Relaxed surfaces of MoPdZr2 (Fm-3m)

Miller indices refer to the conventional cell with roughly a = 6.7 Å. A slab's termination, or an adsorbate's site, needn't be the most stable one. Unless it was free, the lattice is the bulk crystal's, which may come from another functional.

A (110) slab (4 Mo, 4 Pd and 8 Zr atoms), relaxed in r2SCAN:
16
Lattice="4.6981 0 0 0 6.6442 0 0 0 22.0472" pbc="T T F"
Mo 0 0 7.629
Zr 2.349 1.644 7.552
Pd 0 3.322 7.593
Zr 2.349 5 7.552
Zr 0 1.647 9.822
Mo 2.349 3.322 9.782
Zr 0 4.997 9.822
Pd 2.349 0 9.872
Zr 2.349 1.675 12.226
Pd 0 3.322 12.175
Zr 2.349 4.969 12.226
Mo 0 0 12.265
Mo 2.349 3.322 14.418
Pd 2.349 0 14.454
Zr 0 1.678 14.495
Zr 0 4.966 14.495

A (110) slab with CO added as an adsorbate (1 C, 8 Mo, 1 O, 8 Pd and 16 Zr atoms), relaxed in r2SCAN with the first 16 atoms held:
34
Lattice="4.6981 6.6442 0 -4.6981 6.6442 0 0 0 22.0472" pbc="T T F"
Pd 0 3.322 6.343
Zr -2.349 5 6.302
Zr 2.349 5 6.302
Zr -2.349 8.288 6.302
Zr 2.349 8.288 6.302
Pd 0 9.966 6.343
Mo 0 0 6.379
Mo 0 6.644 6.379
Mo -2.349 3.322 8.532
Mo 2.349 3.322 8.532
Zr 0 1.647 8.572
Zr 0 4.997 8.572
Pd -2.349 6.644 8.622
Pd 2.349 6.644 8.622
Zr 0 8.292 8.572
Zr 0 11.641 8.572
Pd -0.031 3.322 10.948
Zr -2.348 5.013 10.952
Zr 2.348 4.961 10.958
Mo 4.68 6.633 10.991
Mo -0.018 6.655 10.991
Zr -2.35 8.328 10.958
Zr 2.35 8.275 10.952
Pd 0.028 9.966 10.993
Pd -2.384 6.59 13.183
Pd 2.314 6.698 13.183
Mo -2.28 9.966 13.194
Zr 0.05 1.632 13.27
Zr 0.05 5.012 13.27
Zr -0.107 8.296 13.305
Mo 2.317 9.966 13.271
Zr -0.107 11.636 13.305
C -0.997 3.322 14.557
O 0.217 3.322 14.978

A (110) slab with CO added as an adsorbate (1 C, 8 Mo, 1 O, 8 Pd and 16 Zr atoms), relaxed in r2SCAN with the first 16 atoms held:
34
Lattice="4.6981 6.6442 0 -4.6981 6.6442 0 0 0 22.0472" pbc="T T F"
Pd 0 3.322 6.343
Zr -2.349 5 6.302
Zr 2.349 5 6.302
Zr -2.349 8.288 6.302
Zr 2.349 8.288 6.302
Pd 0 9.966 6.343
Mo 0 0 6.379
Mo 0 6.644 6.379
Mo -2.349 3.322 8.532
Mo 2.349 3.322 8.532
Zr 0 1.647 8.572
Zr 0 4.997 8.572
Pd -2.349 6.644 8.622
Pd 2.349 6.644 8.622
Zr 0 8.292 8.572
Zr 0 11.641 8.572
Zr -2.357 8.254 10.923
Pd 0.043 3.323 10.973
Zr -2.356 4.947 10.972
Zr 2.378 5.018 10.962
Mo -0.012 6.64 11.009
Mo 4.685 6.652 11
Zr 2.347 8.332 10.955
Pd -0.038 9.977 10.96
Mo -2.319 3.307 13.17
Mo 2.293 3.28 13.215
Pd 2.299 6.611 13.17
Pd -2.387 6.663 13.173
Zr -0.097 1.615 13.276
Zr -0.058 4.969 13.295
Zr -0.015 8.31 13.259
Zr 0.08 11.602 13.404
C -1.297 10.2 14.738
O -0.447 10.678 15.488

A (110) slab with CO added as an adsorbate (1 C, 8 Mo, 1 O, 8 Pd and 16 Zr atoms), relaxed in r2SCAN with the first 16 atoms held:
34
Lattice="4.6981 6.6442 0 -4.6981 6.6442 0 0 0 22.0472" pbc="T T F"
Pd 0 3.322 6.343
Zr -2.349 5 6.302
Zr 2.349 5 6.302
Zr -2.349 8.288 6.302
Zr 2.349 8.288 6.302
Pd 0 9.966 6.343
Mo 0 0 6.379
Mo 0 6.644 6.379
Mo -2.349 3.322 8.532
Mo 2.349 3.322 8.532
Zr 0 1.647 8.572
Zr 0 4.997 8.572
Pd -2.349 6.644 8.622
Pd 2.349 6.644 8.622
Zr 0 8.291 8.572
Zr 0 11.641 8.572
Pd 0.045 3.322 10.945
Zr 2.349 5.052 10.933
Zr -2.349 8.236 10.932
Pd -0.045 9.966 10.945
Mo 0 0 11.017
Zr -2.349 4.94 10.989
Mo 0 6.644 11.017
Zr 2.349 8.349 10.989
Mo -2.349 3.322 13.191
Mo 2.349 3.323 13.199
Pd -2.349 6.629 13.187
Pd 2.349 6.661 13.187
Zr 0.018 1.688 13.296
Zr 0.017 4.957 13.297
Zr -0.018 8.332 13.296
Zr -0.017 11.602 13.297
C 2.349 3.331 15.176
O 2.349 3.336 16.343
